Relaxed structures from a DFT study of SiMe3(OEt) adsorbed on Si(100)-(2×1), with one Cl on each dimer atom

They can include metastable forms and reference structures, such as a clean host or a free molecule. Learned potentials proposed many of the starting structures, and made any amorphous part.

A slab (C5Cl8H30OSi57), relaxed in r2SCAN+rVV10 with the first 32 atoms held:
101
Lattice="10.8715 0 0 0 10.8715 0 0 0 35" pbc="T T F"
H 0.805 0.805 5.004
H 6.24 0.804 5
H 1.913 1.913 5.004
H 7.35 1.914 5
H 3.523 3.523 5.004
H 8.958 3.522 5
H 4.63 4.63 5.004
H 10.068 4.632 5
H 0.804 6.24 5
H 6.241 6.241 5.004
H 7.348 7.348 5.004
H 1.914 7.35 5
H 3.522 8.958 5
H 8.959 8.959 5.004
H 4.632 10.068 5
H 10.066 10.066 5.004
Si 0 0 5.927
Si 5.436 0 5.927
Si 2.718 2.718 5.927
Si 8.154 2.718 5.927
Si 0 5.436 5.927
Si 5.436 5.436 5.927
Si 2.718 8.154 5.927
Si 8.154 8.154 5.927
Si 4.077 1.359 7.286
Si 9.513 1.359 7.286
Si 1.359 4.077 7.286
Si 6.795 4.077 7.286
Si 4.077 6.795 7.286
Si 9.513 6.795 7.286
Si 1.359 9.513 7.286
Si 6.795 9.513 7.286
Si 8.132 0.022 8.644
Si 5.457 2.697 8.642
Si 10.85 2.74 8.643
Si 8.176 5.415 8.642
Si 2.696 5.458 8.644
Si 0.021 8.133 8.643
Si 5.413 8.177 8.642
Si 2.739 10.851 8.642
Si 1.359 1.359 9.923
Si 4.076 4.075 9.923
Si 6.795 6.796 9.919
Si 9.514 9.513 9.924
Si 6.795 1.362 10.078
Si 9.512 4.078 10.076
Si 1.356 6.795 10.079
Si 4.075 9.514 10.076
Si 0.003 0 11.247
Si 2.717 2.716 11.246
Si 5.437 5.436 11.241
Si 8.152 8.154 11.243
Si 5.433 0.003 11.473
Si 8.155 2.722 11.475
Si 10.868 5.436 11.476
Si 2.715 8.156 11.473
Si 9.581 1.297 12.725
Si 4.009 1.423 12.729
Si 1.421 4.009 12.725
Si 6.731 4.148 12.726
Si 4.14 6.73 12.715
Si 9.441 6.86 12.728
Si 6.857 9.449 12.719
Si 1.296 9.58 12.732
Si 0.506 2.212 13.944
Si 4.932 3.226 13.931
Si 3.222 4.933 13.928
Si 7.638 5.951 13.946
Si 5.926 7.66 13.934
Si 10.362 8.659 13.934
Si 8.656 10.37 13.929
Si 2.219 0.5 13.956
Cl 5.386 8.19 15.847
Cl 0 2.719 15.876
Cl 5.424 2.747 15.872
Cl 2.735 5.427 15.868
Cl 8.121 5.471 15.89
Cl 10.83 8.169 15.879
Cl 2.728 10.867 15.885
Cl 8.17 10.864 15.869
H 2.416 7.954 17.444
H 5.864 0.438 17.577
H 7.446 8.594 18.008
C 2.421 7.766 18.518
H 4.447 7.036 18.571
C 5.907 0.531 18.664
H 1.976 6.786 18.702
O 4.386 9.096 18.73
H 6.847 1.021 18.925
H 5.085 1.183 18.97
C 3.838 7.822 19.038
H 1.806 8.528 19
C 7.234 8.65 19.078
H 7.087 7.63 19.443
Si 5.746 9.721 19.436
H 8.124 9.048 19.574
H 3.854 7.651 20.123
C 5.509 9.839 21.286
H 4.606 10.402 21.532
H 5.43 8.855 21.754
H 6.356 10.349 21.75

A slab (C5Cl8H30OSi57), relaxed in r2SCAN+rVV10 with the first 32 atoms held:
101
Lattice="10.8715 0 0 0 10.8715 0 0 0 35" pbc="T T F"
H 0.805 0.805 5.004
H 6.24 0.804 5
H 1.913 1.913 5.004
H 7.35 1.914 5
H 3.523 3.523 5.004
H 8.958 3.522 5
H 4.63 4.63 5.004
H 10.068 4.632 5
H 0.804 6.24 5
H 6.241 6.241 5.004
H 7.348 7.348 5.004
H 1.914 7.35 5
H 3.522 8.958 5
H 8.959 8.959 5.004
H 4.632 10.068 5
H 10.066 10.066 5.004
Si 0 0 5.927
Si 5.436 0 5.927
Si 2.718 2.718 5.927
Si 8.154 2.718 5.927
Si 0 5.436 5.927
Si 5.436 5.436 5.927
Si 2.718 8.154 5.927
Si 8.154 8.154 5.927
Si 4.077 1.359 7.286
Si 9.513 1.359 7.286
Si 1.359 4.077 7.286
Si 6.795 4.077 7.286
Si 4.077 6.795 7.286
Si 9.513 6.795 7.286
Si 1.359 9.513 7.286
Si 6.795 9.513 7.286
Si 8.132 0.022 8.643
Si 5.458 2.696 8.644
Si 10.851 2.739 8.642
Si 8.176 5.414 8.642
Si 2.696 5.457 8.643
Si 0.022 8.132 8.644
Si 5.414 8.176 8.642
Si 2.74 10.85 8.642
Si 1.36 1.359 9.922
Si 4.077 4.077 9.924
Si 6.795 6.796 9.921
Si 9.512 9.513 9.923
Si 6.796 1.359 10.078
Si 9.514 4.077 10.076
Si 1.36 6.794 10.077
Si 4.078 9.513 10.076
Si 0.001 0 11.242
Si 2.719 2.716 11.246
Si 5.436 5.438 11.244
Si 8.152 8.153 11.245
Si 5.437 -0.001 11.474
Si 8.156 2.718 11.474
Si 0 5.434 11.474
Si 2.719 8.154 11.473
Si 9.583 1.295 12.725
Si 4.012 1.421 12.726
Si 1.423 4.009 12.726
Si 6.732 4.145 12.722
Si 4.143 6.731 12.727
Si 9.446 6.859 12.723
Si 6.861 9.447 12.727
Si 1.296 9.579 12.721
Si 2.219 0.496 13.942
Si 0.51 2.209 13.942
Si 4.934 3.223 13.928
Si 3.223 4.929 13.933
Si 7.649 5.941 13.941
Si 5.938 7.652 13.942
Si 10.371 8.655 13.932
Si 8.664 10.367 13.933
Cl 0.026 2.703 15.882
Cl 5.429 2.741 15.868
Cl 2.737 5.41 15.876
Cl 8.146 5.442 15.876
Cl 5.435 8.153 15.879
Cl 10.863 8.157 15.867
Cl 2.698 10.856 15.876
Cl 8.177 10.862 15.87
H 5.627 0.204 17.378
H 2.606 8.125 17.435
H 3.097 2.131 17.892
C 5.838 0.329 18.442
C 2.535 7.951 18.509
H 6.496 1.196 18.55
H 2.738 6.895 18.702
H 1.516 8.175 18.827
H 6.401 10.324 18.773
C 3.371 2.116 18.948
H 4.543 8.599 18.917
O 3.211 10.19 19.01
H 4 2.988 19.142
C 3.52 8.824 19.25
Si 4.252 0.544 19.405
H 2.455 2.226 19.533
H 3.476 8.619 20.328
C 4.625 0.504 21.235
H 5.27 1.338 21.52
H 5.138 10.455 21.523
H 3.709 0.576 21.826

A slab (C5Cl8H30OSi57), relaxed in r2SCAN+rVV10 with the first 32 atoms held:
101
Lattice="10.8715 0 0 0 10.8715 0 0 0 35" pbc="T T F"
H 0.805 0.805 5.004
H 6.24 0.804 5
H 1.913 1.913 5.004
H 7.35 1.914 5
H 3.523 3.523 5.004
H 8.958 3.522 5
H 4.63 4.63 5.004
H 10.068 4.632 5
H 0.804 6.24 5
H 6.241 6.241 5.004
H 7.348 7.348 5.004
H 1.914 7.35 5
H 3.522 8.958 5
H 8.959 8.959 5.004
H 4.632 10.068 5
H 10.066 10.066 5.004
Si 0 0 5.927
Si 5.436 0 5.927
Si 2.718 2.718 5.927
Si 8.154 2.718 5.927
Si 0 5.436 5.927
Si 5.436 5.436 5.927
Si 2.718 8.154 5.927
Si 8.154 8.154 5.927
Si 4.077 1.359 7.286
Si 9.513 1.359 7.286
Si 1.359 4.077 7.286
Si 6.795 4.077 7.286
Si 4.077 6.795 7.286
Si 9.513 6.795 7.286
Si 1.359 9.513 7.286
Si 6.795 9.513 7.286
Si 8.132 0.022 8.643
Si 5.458 2.696 8.642
Si 10.85 2.74 8.643
Si 8.175 5.415 8.643
Si 2.696 5.458 8.643
Si 0.022 8.132 8.642
Si 5.414 8.176 8.643
Si 2.74 10.85 8.643
Si 1.359 1.359 9.922
Si 4.078 4.077 9.921
Si 6.795 6.795 9.923
Si 9.512 9.511 9.922
Si 6.793 1.359 10.077
Si 9.512 4.077 10.076
Si 1.36 6.797 10.077
Si 4.078 9.513 10.078
Si 2.72 2.717 11.242
Si 5.436 5.436 11.244
Si 8.154 8.154 11.246
Si 0 10.869 11.243
Si 5.435 0 11.477
Si 8.152 2.719 11.472
Si -0.001 5.438 11.471
Si 2.719 8.155 11.476
Si 9.577 1.293 12.719
Si 4.009 1.424 12.728
Si 1.426 4.014 12.717
Si 6.73 4.145 12.724
Si 4.145 6.731 12.726
Si 9.445 6.857 12.725
Si 6.861 9.447 12.729
Si 1.295 9.581 12.728
Si 2.206 0.512 13.942
Si 0.497 2.224 13.927
Si 4.934 3.221 13.936
Si 3.223 4.931 13.933
Si 7.654 5.934 13.947
Si 5.944 7.647 13.941
Si 10.37 8.654 13.934
Si 8.662 10.367 13.937
Cl 10.835 2.755 15.841
Cl 2.684 0.027 15.887
Cl 5.426 2.728 15.873
Cl 2.731 5.423 15.874
Cl 8.159 5.415 15.869
Cl 5.443 8.15 15.876
Cl 10.86 8.154 15.873
Cl 8.18 10.857 15.881
H 0.164 5.295 17.406
H 7.618 2.113 17.862
H 10.502 1.185 18.307
O 9.566 4.271 18.37
C 10.682 5.149 18.432
H 9.475 6.927 18.478
C 7.6 2.394 18.918
H 6.829 3.158 19.044
H 0.637 4.692 18.994
C 10.295 6.479 19.043
H 0.272 7.168 19.024
C 10.566 1.696 19.27
H 0.708 2.096 19.365
Si 9.27 3.033 19.426
H 7.307 1.515 19.496
H 10.438 0.946 20.054
H 9.973 6.357 20.078
C 9.261 3.667 21.183
H 8.51 4.447 21.322
H 10.232 4.084 21.465
H 9.039 2.861 21.887

A slab (C5Cl8H30OSi57), relaxed in r2SCAN+rVV10 with the first 32 atoms held:
101
Lattice="10.8715 0 0 0 10.8715 0 0 0 35" pbc="T T F"
H 0.805 0.805 5.004
H 6.24 0.804 5
H 1.913 1.913 5.004
H 7.35 1.914 5
H 3.523 3.523 5.004
H 8.958 3.522 5
H 4.63 4.63 5.004
H 10.068 4.632 5
H 0.804 6.24 5
H 6.241 6.241 5.004
H 7.348 7.348 5.004
H 1.914 7.35 5
H 3.522 8.958 5
H 8.959 8.959 5.004
H 4.632 10.068 5
H 10.066 10.066 5.004
Si 0 0 5.927
Si 5.436 0 5.927
Si 2.718 2.718 5.927
Si 8.154 2.718 5.927
Si 0 5.436 5.927
Si 5.436 5.436 5.927
Si 2.718 8.154 5.927
Si 8.154 8.154 5.927
Si 4.077 1.359 7.286
Si 9.513 1.359 7.286
Si 1.359 4.077 7.286
Si 6.795 4.077 7.286
Si 4.077 6.795 7.286
Si 9.513 6.795 7.286
Si 1.359 9.513 7.286
Si 6.795 9.513 7.286
Si 8.133 0.022 8.644
Si 5.458 2.696 8.643
Si 10.85 2.739 8.643
Si 8.177 5.414 8.641
Si 2.697 5.457 8.643
Si 0.021 8.133 8.643
Si 5.415 8.175 8.642
Si 2.74 10.85 8.642
Si 1.359 1.358 9.922
Si 4.078 4.076 9.923
Si 6.797 6.795 9.919
Si 9.513 9.513 9.925
Si 6.795 1.359 10.079
Si 9.512 4.076 10.076
Si 1.358 6.794 10.077
Si 4.077 9.513 10.075
Si 0.001 0.001 11.247
Si 2.718 2.715 11.244
Si 5.441 5.435 11.241
Si 8.153 8.153 11.245
Si 8.155 2.718 11.476
Si 10.87 5.435 11.473
Si 2.719 8.154 11.471
Si 5.436 10.87 11.474
Si 9.579 1.294 12.729
Si 4.012 1.422 12.726
Si 1.423 4.01 12.721
Si 6.73 4.142 12.726
Si 4.145 6.728 12.715
Si 9.444 6.858 12.725
Si 6.858 9.445 12.727
Si 1.295 9.577 12.726
Si 2.215 0.502 13.941
Si 0.506 2.215 13.94
Si 4.929 3.223 13.934
Si 3.222 4.934 13.925
Si 7.648 5.939 13.942
Si 5.934 7.648 13.94
Si 10.367 8.656 13.934
Si 8.657 10.367 13.938
Cl 2.706 0.004 15.881
Cl 0.025 2.718 15.881
Cl 5.41 2.736 15.877
Cl 2.763 5.447 15.858
Cl 8.152 5.449 15.876
Cl 5.425 8.144 15.874
Cl 10.866 8.156 15.869
Cl 8.164 10.862 15.876
H 0.042 5.364 17.413
H 2.576 8.027 17.46
H 2.361 3.429 18.16
C 10.788 5.556 18.481
C 2.524 7.806 18.532
H 10.337 6.546 18.59
O 2.678 6.404 18.7
H 10.068 4.828 18.867
H 1.537 8.141 18.88
H 4.597 8.209 18.926
H 3.539 9.622 19.097
C 2.244 3.698 19.212
C 3.618 8.546 19.271
Si 1.546 5.413 19.385
H 1.589 2.957 19.677
H 3.225 3.626 19.686
H 3.552 8.362 20.345
C 1.302 5.877 21.178
H 0.971 6.914 21.279
H 0.544 5.247 21.652
H 2.23 5.767 21.743
